Relaxed structures: Cm InGa3N4(010) [wurtzite (11-20)] on Fm-3m AgCl(100)

1 cell of InGa3N4(010) on 4 of AgCl(100), with [001] along [001]; the film is strained by +3.2% and −3.1% in the plane and +0.4% along its normal. The learned potential PET-MAD placed the film on the substrate, for up to three pairs of terminations. DFT then relaxed up to 6 Å on each side of the interface, with the rest of the substrate held and the rest of the film rigid, and the same atoms of each slab alone.

The interface (32 Ag, 32 Cl, 42 Ga, 14 In and 56 N atoms), relaxed in r2SCAN+rVV10:
176
Lattice="3.8906 3.8906 0 -7.7811 7.7811 0 0 0 57.6" pbc="T T F"
Cl 0.009 0.025 7.286
Cl -3.882 3.916 7.286
Cl 0.009 3.916 7.286
Cl -3.882 7.806 7.286
Ag -1.936 1.965 7.496
Ag 1.954 1.965 7.496
Ag -5.827 5.856 7.496
Ag -1.936 5.856 7.496
Ag -3.868 3.911 10.066
Ag 0.022 3.911 10.066
Ag -7.759 7.801 10.066
Ag -3.868 7.801 10.066
Cl -1.923 1.969 10.195
Cl 1.968 1.969 10.195
Cl -5.814 5.86 10.195
Cl -1.923 5.86 10.195
Cl 0 0 12.914
Ag -1.945 1.945 12.914
Ag 1.945 1.945 12.914
Cl -3.891 3.891 12.914
Cl 0 3.891 12.914
Ag -5.836 5.836 12.914
Ag -1.945 5.836 12.914
Cl -3.891 7.781 12.914
Ag 0 0 15.665
Cl -1.945 1.945 15.665
Cl 1.945 1.945 15.665
Ag -3.891 3.891 15.665
Ag 0 3.891 15.665
Cl -5.836 5.836 15.665
Cl -1.945 5.836 15.665
Ag -3.891 7.781 15.665
Cl 0 0 18.416
Ag -1.945 1.945 18.416
Ag 1.945 1.945 18.416
Cl -3.891 3.891 18.416
Cl 0 3.891 18.416
Ag -5.836 5.836 18.416
Ag -1.945 5.836 18.416
Cl -3.891 7.781 18.416
Ag 0 0 21.167
Cl -1.945 1.945 21.167
Cl 1.945 1.945 21.167
Ag -3.891 3.891 21.167
Ag 0 3.891 21.167
Cl -5.836 5.836 21.167
Cl -1.945 5.836 21.167
Ag -3.891 7.781 21.167
Ag 1.372 1.948 23.637
Cl 3.529 3.78 23.895
Ag -2.198 6.021 23.937
Cl -4.074 7.841 23.919
Cl -0.12 7.842 23.915
Ag -2.164 9.827 23.946
Cl -0.289 4.12 24.045
Ag 1.854 5.896 23.983
Cl 1.551 1.763 26.184
Ag -3.763 4.003 26.495
Cl -5.874 5.89 26.689
Ag -0.379 4.194 26.789
Cl 1.908 5.617 26.764
Cl -2.029 6.26 26.756
Ag -4.062 8.226 27.086
Ag 3.236 3.321 27.182
N -3.362 3.999 28.728
In 1.159 2.001 28.776
N -0.293 3.479 28.955
Ga -2.822 5.784 29.012
N -7.361 7.832 28.963
Ga -2.01 2.726 29.063
Ga -5.922 6.63 29.104
N -4.118 7.188 29.085
In -0.768 7.794 30.386
N -5.296 9.851 30.431
Ga 3.164 3.872 30.506
Ga -0.117 4.571 30.51
N 1.716 5.318 30.522
N -1.607 5.871 30.508
Ga -3.979 8.41 30.563
N -2.274 9.3 30.562
In 1.192 1.996 32.112
N -3.379 3.997 32.092
Ga -2.697 5.798 32.146
Ga -2.037 2.577 32.166
N -0.328 3.509 32.16
Ga -5.978 6.521 32.176
N -4.136 7.257 32.183
N -7.454 7.844 32.155
Ga 3.141 3.867 33.776
Ga -0.159 4.575 33.776
N 1.7 5.31 33.776
N -1.631 5.902 33.776
In -0.76 7.825 33.776
Ga -3.98 8.388 33.776
N -2.281 9.343 33.777
N -5.292 9.84 33.776
In 1.185 1.99 35.415
Ga -2.035 2.552 35.415
N -0.336 3.507 35.415
N -3.347 4.004 35.415
Ga -2.694 5.812 35.415
Ga -5.995 6.52 35.415
N -4.136 7.255 35.415
N -7.467 7.848 35.415
Ga 3.141 3.867 37.054
Ga -0.159 4.575 37.054
N 1.7 5.31 37.054
N -1.631 5.902 37.053
In -0.76 7.825 37.054
Ga -3.98 8.388 37.053
N -2.281 9.343 37.054
N -5.292 9.84 37.053
In 1.185 1.99 38.692
Ga -2.035 2.552 38.692
N -0.336 3.507 38.692
N -3.347 4.004 38.692
Ga -2.694 5.812 38.692
Ga -5.995 6.52 38.692
N -4.136 7.255 38.692
N -7.467 7.848 38.692
Ga 3.141 3.867 40.331
Ga -0.159 4.575 40.331
N 1.7 5.31 40.331
N -1.631 5.902 40.331
In -0.76 7.825 40.331
Ga -3.98 8.388 40.33
N -2.281 9.343 40.331
N -5.292 9.84 40.331
In 1.185 1.99 41.969
Ga -2.035 2.552 41.969
N -0.336 3.507 41.97
N -3.347 4.004 41.969
Ga -2.694 5.812 41.969
Ga -5.995 6.52 41.969
N -4.136 7.255 41.969
N -7.467 7.848 41.969
Ga 3.141 3.867 43.608
Ga -0.159 4.575 43.608
N 1.7 5.31 43.608
N -1.631 5.902 43.608
In -0.76 7.825 43.608
Ga -3.98 8.388 43.608
N -2.281 9.343 43.608
N -5.292 9.84 43.608
In 1.185 1.99 45.247
Ga -2.035 2.552 45.246
N -0.336 3.507 45.247
N -3.347 4.004 45.246
Ga -2.694 5.812 45.246
Ga -5.995 6.52 45.246
N -4.136 7.255 45.246
N -7.467 7.848 45.246
Ga -0.147 4.58 46.838
Ga -3.976 8.415 46.847
Ga 3.129 3.853 46.863
N 1.697 5.316 46.851
N -1.631 5.897 46.89
In -0.745 7.827 46.91
N -2.265 9.349 46.87
N -5.329 9.831 46.929
Ga -2.029 2.566 48.503
N -0.335 3.466 48.454
Ga -5.935 6.521 48.531
N -4.109 7.282 48.518
N -7.454 7.802 48.509
In 1.157 1.94 48.638
N -3.353 4.013 48.614
Ga -2.661 5.807 48.578
Ga -0.079 4.765 49.84
Ga 2.91 3.791 49.915
Ga -3.948 8.685 49.876
N 1.725 5.219 49.988
N -2.23 9.35 50.12
N -1.547 5.833 50.17
In -0.899 7.799 50.169
N -5.34 9.821 50.32

The strained slab of Cm InGa3N4(010) [wurtzite (11-20)] alone (42 Ga, 14 In and 56 N atoms), relaxed in r2SCAN+rVV10:
112
Lattice="3.8906 3.8906 0 -7.7811 7.7811 0 0 0 35.84" pbc="T T F"
N -3.396 3.997 7.111
In 1.056 1.985 7.237
N -0.295 3.519 7.324
N -7.385 7.806 7.274
N -4.122 7.174 7.448
Ga -2.93 5.749 7.516
Ga -2.01 2.857 7.565
Ga -5.925 6.728 7.599
In -0.795 7.786 8.791
N -5.302 9.86 8.809
Ga 3.169 3.876 8.857
Ga -0.102 4.58 8.906
N 1.721 5.339 8.922
N -1.617 5.865 8.925
Ga -3.98 8.415 8.926
N -2.284 9.309 8.979
In 1.198 2 10.514
N -3.387 3.999 10.502
N -7.469 7.852 10.548
Ga -2.034 2.586 10.584
N -0.323 3.518 10.571
Ga -2.71 5.803 10.566
Ga -5.988 6.532 10.594
N -4.143 7.271 10.584
Ga 3.138 3.874 12.186
Ga -0.163 4.582 12.186
N 1.696 5.317 12.186
N -1.635 5.91 12.186
In -0.764 7.833 12.186
Ga -3.984 8.395 12.185
N -2.284 9.35 12.186
N -5.296 9.847 12.185
In 1.182 1.997 13.824
Ga -2.039 2.559 13.824
N -0.339 3.515 13.825
N -3.35 4.012 13.824
Ga -2.698 5.819 13.824
Ga -5.999 6.527 13.824
N -4.14 7.263 13.824
N -7.471 7.855 13.824
Ga 3.138 3.874 15.463
Ga -0.163 4.582 15.463
N 1.696 5.317 15.463
N -1.635 5.91 15.463
In -0.764 7.833 15.463
Ga -3.984 8.395 15.463
N -2.284 9.35 15.463
N -5.296 9.847 15.463
In 1.182 1.997 17.102
Ga -2.039 2.559 17.101
N -0.339 3.515 17.102
N -3.35 4.012 17.101
Ga -2.698 5.819 17.101
Ga -5.999 6.527 17.101
N -4.14 7.263 17.101
N -7.471 7.855 17.101
Ga 3.138 3.874 18.74
Ga -0.163 4.582 18.74
N 1.696 5.317 18.74
N -1.635 5.91 18.74
In -0.764 7.833 18.74
Ga -3.984 8.395 18.74
N -2.284 9.35 18.74
N -5.296 9.847 18.74
In 1.182 1.997 20.379
Ga -2.039 2.559 20.378
N -0.339 3.515 20.379
N -3.35 4.012 20.378
Ga -2.698 5.819 20.379
Ga -5.999 6.527 20.378
N -4.14 7.263 20.378
N -7.471 7.855 20.378
Ga 3.138 3.874 22.017
Ga -0.163 4.582 22.017
N 1.696 5.317 22.017
N -1.635 5.91 22.017
In -0.764 7.833 22.017
Ga -3.984 8.395 22.017
N -2.284 9.35 22.017
N -5.296 9.847 22.017
In 1.182 1.997 23.656
Ga -2.039 2.559 23.655
N -0.339 3.515 23.656
N -3.35 4.012 23.656
Ga -2.698 5.819 23.656
Ga -5.999 6.527 23.656
N -4.14 7.263 23.656
N -7.471 7.855 23.656
Ga -0.151 4.588 25.247
Ga 3.125 3.86 25.273
N 1.693 5.324 25.26
N -1.635 5.905 25.299
In -0.749 7.835 25.319
Ga -3.98 8.422 25.256
N -2.268 9.357 25.279
N -5.332 9.838 25.338
Ga -2.033 2.573 26.912
N -0.338 3.474 26.863
Ga -5.938 6.528 26.94
N -4.113 7.29 26.927
N -7.457 7.81 26.919
In 1.154 1.947 27.047
N -3.357 4.02 27.024
Ga -2.665 5.815 26.987
Ga -0.083 4.773 28.25
Ga 2.906 3.799 28.324
Ga -3.952 8.692 28.285
N 1.721 5.227 28.397
N -2.234 9.357 28.53
N -1.551 5.841 28.58
In -0.903 7.807 28.579
N -5.343 9.829 28.73
